Relaxed structures: Pnma SrY2O4(001) on F-43m BeSe(100)

3 cells of SrY2O4(001) on 8 of BeSe(100), with [010] along [001]; the film is strained by +2.8% and +1.0% in the plane and −1.1% along its normal. The learned potential PET-MAD placed the film on the substrate, for up to three pairs of terminations. DFT then relaxed up to 6 Å on each side of the interface, with the rest of the substrate held and the rest of the film rigid, and the same atoms of each slab alone.

The interface (56 Be, 96 O, 56 Se, 24 Sr and 48 Y atoms), relaxed in r2SCAN+rVV10:
280
Lattice="7.291 7.291 0 -7.291 7.291 0 0 0 56" pbc="T T F"
Se -1.826 3.645 6.743
Se -5.472 7.29 6.743
Se 1.819 7.29 6.743
Se -1.826 10.936 6.743
Be -3.177 3.644 8.291
Be -0.479 3.645 8.293
Be -6.823 7.29 8.291
Be -4.125 7.29 8.293
Be 0.468 7.29 8.291
Be 3.166 7.29 8.293
Be -3.177 10.935 8.291
Be -0.479 10.936 8.293
Se 0.001 1.821 9.448
Se -3.645 5.467 9.448
Se -0.004 5.468 9.449
Se 3.646 5.466 9.448
Se -3.649 9.113 9.449
Se 0.001 9.112 9.448
Se 3.642 9.113 9.449
Se -0.004 12.759 9.449
Be 1.821 1.847 10.749
Be 1.821 5.441 10.744
Be -1.825 5.493 10.749
Be 5.466 5.493 10.749
Be -1.824 9.086 10.744
Be 1.821 9.138 10.749
Be 5.467 9.086 10.744
Be 1.821 12.732 10.744
Se -1.822 3.642 12.016
Se 1.824 3.645 12.038
Se -5.468 7.287 12.016
Se -1.822 7.291 12.038
Se 1.823 7.287 12.016
Se 5.469 7.291 12.038
Se -1.822 10.933 12.016
Se 1.824 10.936 12.038
Be 0 0 13.306
Be -3.646 3.646 13.306
Be 0 3.646 13.306
Be 3.645 3.646 13.306
Be -3.645 7.291 13.306
Be 0 7.291 13.306
Be 3.645 7.291 13.306
Be 0 10.937 13.306
Se 0 1.823 14.595
Se -3.646 5.468 14.595
Se 0 5.468 14.595
Se 3.645 5.468 14.595
Se -3.646 9.114 14.595
Se 0 9.114 14.595
Se 3.646 9.114 14.595
Se 0 12.759 14.595
Be -1.823 1.823 15.884
Be 1.823 1.823 15.884
Be -5.468 5.468 15.884
Be -1.823 5.468 15.884
Be 1.823 5.468 15.884
Be 5.468 5.468 15.884
Be -1.823 9.114 15.884
Be 1.823 9.114 15.884
Se -1.823 3.646 17.173
Se 1.823 3.646 17.173
Se -5.468 7.291 17.173
Se -1.823 7.291 17.173
Se 1.823 7.291 17.173
Se 5.468 7.291 17.173
Se -1.823 10.937 17.173
Se 1.823 10.937 17.173
Be 0 0 18.462
Be -3.646 3.646 18.462
Be 0 3.646 18.462
Be 3.645 3.645 18.462
Be -3.645 7.291 18.462
Be 0 7.291 18.462
Be 3.645 7.291 18.462
Be 0 10.937 18.462
Se -3.645 9.112 19.723
Se 0 12.76 19.717
Se -0.021 1.834 19.754
Se -3.616 5.461 19.754
Se -0.005 5.471 19.759
Se 3.623 5.481 19.75
Se 0.011 9.099 19.756
Se 3.649 9.115 19.75
Be 1.834 1.851 20.993
Be 5.478 5.501 20.986
Be -1.842 9.089 21.004
Be 1.853 9.091 21.046
Be 1.818 12.749 20.975
Be -1.791 5.451 21.081
Be 1.789 5.481 21.064
Be 5.438 9.129 21.07
Se -5.473 7.293 22.224
Se -1.843 10.947 22.218
Se 1.804 3.643 22.331
Se 5.466 7.291 22.336
Se 1.842 10.943 22.302
Se -1.815 3.643 22.441
Se -1.818 7.289 22.383
Se 1.838 7.295 22.411
Be 0.034 0.434 23.436
Be 3.655 4.078 23.43
Be -3.717 6.885 23.441
Be -0.04 10.615 23.368
Be 0.039 3.168 23.625
Be -3.663 4.049 23.583
Be 3.69 6.806 23.588
Be 0.025 7.759 23.575
Se -0.116 9.315 24.94
Se 0.217 1.683 25.033
Se 3.764 5.345 25.015
Se -3.982 5.549 24.993
O -0.771 4.514 26.949
O 4.05 9.375 26.928
O 1.603 6.973 27.037
Sr 2.448 10.979 27.732
O 2.647 3.507 27.751
Sr -2.383 6.116 27.768
O 0.195 1.09 27.942
O 5.068 5.959 27.855
Sr 0.021 8.553 27.895
Y -1.401 2.684 27.972
Y 1.056 5.098 27.996
Y 3.466 7.55 28.004
Y -4.956 8.683 28.13
Y -2.526 11.115 28.109
Y -0.097 13.54 28.155
O -5.005 6.295 28.286
O -2.575 8.71 28.275
O -0.133 11.164 28.276
O -2.857 4.143 29.162
O -0.435 6.559 29.217
O 2.019 9.027 29.206
O 0.173 3.57 29.663
O 2.599 5.976 29.682
O 5.006 8.43 29.658
O -2.422 10.998 30.246
O -4.845 8.585 30.262
O 0.002 13.432 30.277
Y -1.231 4.955 30.705
Y -4.969 6.264 30.678
Y 1.21 7.37 30.724
Y -2.543 8.689 30.673
Y 3.622 9.826 30.703
Y -0.108 11.124 30.678
Sr -0.122 1.417 30.97
Sr 2.32 3.832 31.019
Sr 4.748 6.27 30.996
O -0.374 8.958 31.344
O -2.812 6.528 31.369
O 2.051 11.399 31.375
O -2.042 3.335 31.935
O 0.382 5.766 31.946
O 2.819 8.202 31.941
O -5.626 6.915 32.682
O -3.196 9.345 32.682
O -0.765 11.776 32.682
O 0.886 2.844 33.179
O 3.316 5.274 33.179
O 5.747 7.704 33.179
Sr -3.709 5 33.471
Sr -1.279 7.43 33.471
Sr 1.152 9.86 33.471
Y -1.316 2.607 33.885
Y 1.115 5.037 33.885
Y 3.545 7.467 33.885
Y -4.865 8.589 33.914
Y -2.435 11.02 33.914
Y -0.005 13.45 33.914
O -1.201 4.928 34.297
O 1.23 7.359 34.297
O 3.66 9.789 34.297
O -3.394 7.111 34.962
O -0.964 9.542 34.962
O 1.467 11.972 34.962
O -6.415 7.718 35.464
O -3.985 10.148 35.464
O -1.554 12.578 35.464
O -1.32 2.612 36.131
O 1.11 5.042 36.131
O 3.541 7.473 36.131
Y -1.204 4.932 36.542
Y -4.945 6.24 36.514
Y 1.226 7.363 36.542
Y -2.515 8.67 36.514
Y 3.657 9.793 36.542
Y -0.085 11.1 36.514
Sr 1.191 2.539 36.956
Sr 3.622 4.969 36.956
Sr 6.052 7.4 36.956
O -3.406 4.697 37.253
O -0.976 7.127 37.253
O 1.455 9.557 37.253
O -4.189 7.919 37.743
O -1.759 10.349 37.743
O 0.672 12.78 37.743
O -0.543 4.273 38.563
O 1.887 6.703 38.563
O 4.318 9.134 38.563
O 0.238 1.05 39.053
O 2.668 3.48 39.053
O 5.099 5.911 39.053
Sr -2.454 6.187 39.35
Sr -0.023 8.618 39.35
Sr 2.407 11.048 39.35
Y -1.3 2.594 39.792
Y 1.13 5.024 39.792
Y 3.561 7.454 39.792
Y -4.85 8.576 39.764
Y -2.42 11.006 39.764
Y 0.01 13.437 39.764
O -4.966 6.257 40.175
O -2.535 8.687 40.175
O -0.105 11.117 40.175
O -2.77 4.074 40.842
O -0.34 6.504 40.842
O 2.09 8.934 40.842
O 0.251 3.468 41.343
O 2.682 5.898 41.343
O 5.112 8.328 41.343
O -4.846 8.572 42.01
O -2.416 11.002 42.01
O 0.015 13.433 42.01
Y -1.22 4.944 42.392
Y -4.962 6.252 42.421
Y 1.211 7.374 42.392
Y -2.532 8.682 42.421
Y 3.641 9.805 42.392
Y -0.101 11.112 42.421
Sr -0.064 1.354 42.836
Sr 2.366 3.784 42.836
Sr 4.797 6.215 42.836
O -2.76 6.488 43.13
O -0.329 8.918 43.13
O 2.101 11.349 43.13
O -1.979 3.268 43.623
O 0.452 5.698 43.623
O 2.882 8.128 43.623
O -5.626 6.915 44.439
O -3.196 9.345 44.439
O -0.765 11.776 44.439
O 0.84 2.879 44.908
O 3.27 5.31 44.908
O 5.7 7.74 44.908
Sr -3.78 5.074 45.329
Sr -1.35 7.504 45.329
Sr 1.081 9.935 45.329
Y -1.316 2.604 45.64
Y 1.114 5.035 45.64
Y 3.545 7.465 45.64
Y -4.872 8.592 45.641
Y -2.441 11.022 45.641
Y -0.011 13.453 45.641
O -1.197 4.917 46.058
O 1.234 7.347 46.058
O 3.664 9.777 46.058
O -3.467 7.187 46.666
O -1.037 9.618 46.666
O 1.394 12.048 46.666
O -6.543 7.833 47.106
O -4.113 10.263 47.106
O -1.682 12.693 47.106
O -1.358 2.65 48.085
O 1.073 5.08 48.085
O 3.503 7.51 48.085
Y -1.334 5.057 48.192
Y 1.097 7.488 48.192
Y 3.527 9.918 48.192
Y -5.037 6.33 48.369
Y -2.606 8.76 48.369
Y -0.176 11.191 48.369
Sr 1.23 2.491 48.544
Sr 3.66 4.921 48.544
Sr 6.09 7.351 48.544
O -3.442 4.734 48.578
O -1.012 7.165 48.578
O 1.419 9.595 48.578
O -4.481 8.203 49.297
O -2.051 10.634 49.297
O 0.379 13.064 49.297

The strained slab of Pnma SrY2O4(001) alone (96 O, 24 Sr and 48 Y atoms), relaxed in r2SCAN+rVV10:
168
Lattice="7.291 7.291 0 -7.291 7.291 0 0 0 35.84" pbc="T T F"
O -0.833 4.557 6.795
O 1.597 6.988 6.795
O 4.027 9.418 6.795
O 0.194 1.099 7.492
O 2.625 3.529 7.489
O 5.055 5.96 7.49
Sr -2.41 6.134 7.552
Sr 0.02 8.564 7.552
Sr 2.45 10.995 7.552
Y -1.397 2.691 7.737
Y 1.034 5.12 7.737
Y 3.465 7.551 7.737
Y -4.987 8.711 7.865
Y -2.557 11.141 7.865
Y -0.126 13.571 7.865
O -5.014 6.308 7.978
O -2.584 8.738 7.978
O -0.154 11.168 7.978
O -2.887 4.18 8.968
O -0.457 6.611 8.969
O 1.974 9.041 8.968
O 0.17 3.555 9.431
O 2.6 5.984 9.431
O 5.03 8.415 9.431
O -4.859 8.582 9.999
O -2.429 11.013 9.999
O 0.001 13.443 9.998
Y -4.977 6.27 10.419
Y -2.547 8.7 10.418
Y -0.117 11.13 10.419
Y -1.238 4.962 10.457
Y 1.193 7.392 10.456
Y 3.623 9.822 10.457
Sr -0.126 1.42 10.765
Sr 2.305 3.849 10.767
Sr 4.735 6.28 10.766
O -2.82 6.543 11.117
O -0.39 8.973 11.117
O 2.04 11.404 11.117
O -2.047 3.341 11.688
O 0.383 5.772 11.688
O 2.813 8.202 11.688
O -5.633 6.921 12.429
O -3.203 9.352 12.429
O -0.772 11.782 12.429
O 0.879 2.85 12.926
O 3.309 5.28 12.926
O 5.74 7.711 12.926
Sr -3.716 5.006 13.218
Sr -1.286 7.436 13.218
Sr 1.145 9.867 13.218
Y -1.323 2.613 13.632
Y 1.108 5.043 13.632
Y 3.538 7.474 13.632
Y -4.872 8.596 13.661
Y -2.442 11.026 13.661
Y -0.012 13.456 13.661
O -1.208 4.935 14.044
O 1.223 7.365 14.044
O 3.653 9.795 14.044
O -3.401 7.118 14.709
O -0.971 9.548 14.709
O 1.459 11.979 14.709
O -6.422 7.724 15.211
O -3.992 10.154 15.211
O -1.562 12.585 15.211
O -1.327 2.618 15.878
O 1.103 5.049 15.878
O 3.534 7.479 15.878
Y -1.211 4.939 16.289
Y -4.952 6.246 16.261
Y 1.219 7.369 16.289
Y -2.522 8.676 16.261
Y 3.65 9.799 16.289
Y -0.092 11.107 16.261
Sr 1.184 2.546 16.703
Sr 3.615 4.976 16.703
Sr 6.045 7.406 16.703
O -3.413 4.703 17
O -0.983 7.133 17
O 1.448 9.564 17
O -4.196 7.925 17.49
O -1.766 10.356 17.49
O 0.664 12.786 17.49
O -0.55 4.28 18.31
O 1.88 6.71 18.31
O 4.31 9.14 18.31
O 0.231 1.056 18.8
O 2.661 3.487 18.8
O 5.092 5.917 18.8
Sr -2.461 6.194 19.098
Sr -0.031 8.624 19.098
Sr 2.4 11.055 19.098
Y -1.307 2.6 19.539
Y 1.123 5.031 19.539
Y 3.554 7.461 19.539
Y -4.857 8.583 19.511
Y -2.427 11.013 19.511
Y 0.003 13.443 19.511
O -4.973 6.263 19.922
O -2.542 8.694 19.922
O -0.112 11.124 19.922
O -2.777 4.08 20.59
O -0.347 6.511 20.59
O 2.083 8.941 20.59
O 0.244 3.474 21.09
O 2.675 5.905 21.09
O 5.105 8.335 21.09
O -4.853 8.579 21.757
O -2.423 11.009 21.757
O 0.008 13.439 21.757
Y -1.227 4.95 22.14
Y 1.204 7.381 22.14
Y 3.634 9.811 22.14
Y -4.969 6.258 22.169
Y -2.539 8.689 22.169
Y -0.109 11.119 22.169
Sr -0.071 1.361 22.583
Sr 2.359 3.791 22.583
Sr 4.79 6.221 22.583
O -2.767 6.495 22.878
O -0.336 8.925 22.878
O 2.094 11.355 22.878
O -1.986 3.274 23.37
O 0.445 5.704 23.37
O 2.875 8.135 23.37
O -5.633 6.921 24.187
O -3.203 9.352 24.187
O -0.772 11.782 24.187
O 0.833 2.886 24.655
O 3.263 5.316 24.655
O 5.693 7.747 24.655
Sr -3.787 5.08 25.076
Sr -1.357 7.511 25.076
Sr 1.073 9.941 25.076
Y -1.323 2.611 25.387
Y 1.107 5.041 25.387
Y 3.538 7.471 25.387
Y -4.879 8.599 25.388
Y -2.448 11.029 25.388
Y -0.018 13.459 25.388
O -1.204 4.923 25.805
O 1.226 7.353 25.805
O 3.657 9.784 25.805
O -3.474 7.194 26.413
O -1.044 9.624 26.413
O 1.387 12.055 26.413
O -6.55 7.839 26.854
O -4.12 10.27 26.854
O -1.69 12.7 26.854
O -1.365 2.656 27.832
O 1.066 5.086 27.832
O 3.496 7.517 27.832
Y -1.341 5.064 27.939
Y 1.089 7.494 27.939
Y 3.52 9.924 27.939
Y -5.044 6.336 28.117
Y -2.613 8.767 28.117
Y -0.183 11.197 28.117
Sr 1.222 2.497 28.291
O -3.449 4.741 28.326
Sr 3.653 4.928 28.291
O -1.019 7.171 28.326
Sr 6.083 7.358 28.291
O 1.411 9.601 28.326
O -4.488 8.21 29.044
O -2.058 10.64 29.044
O 0.372 13.071 29.044
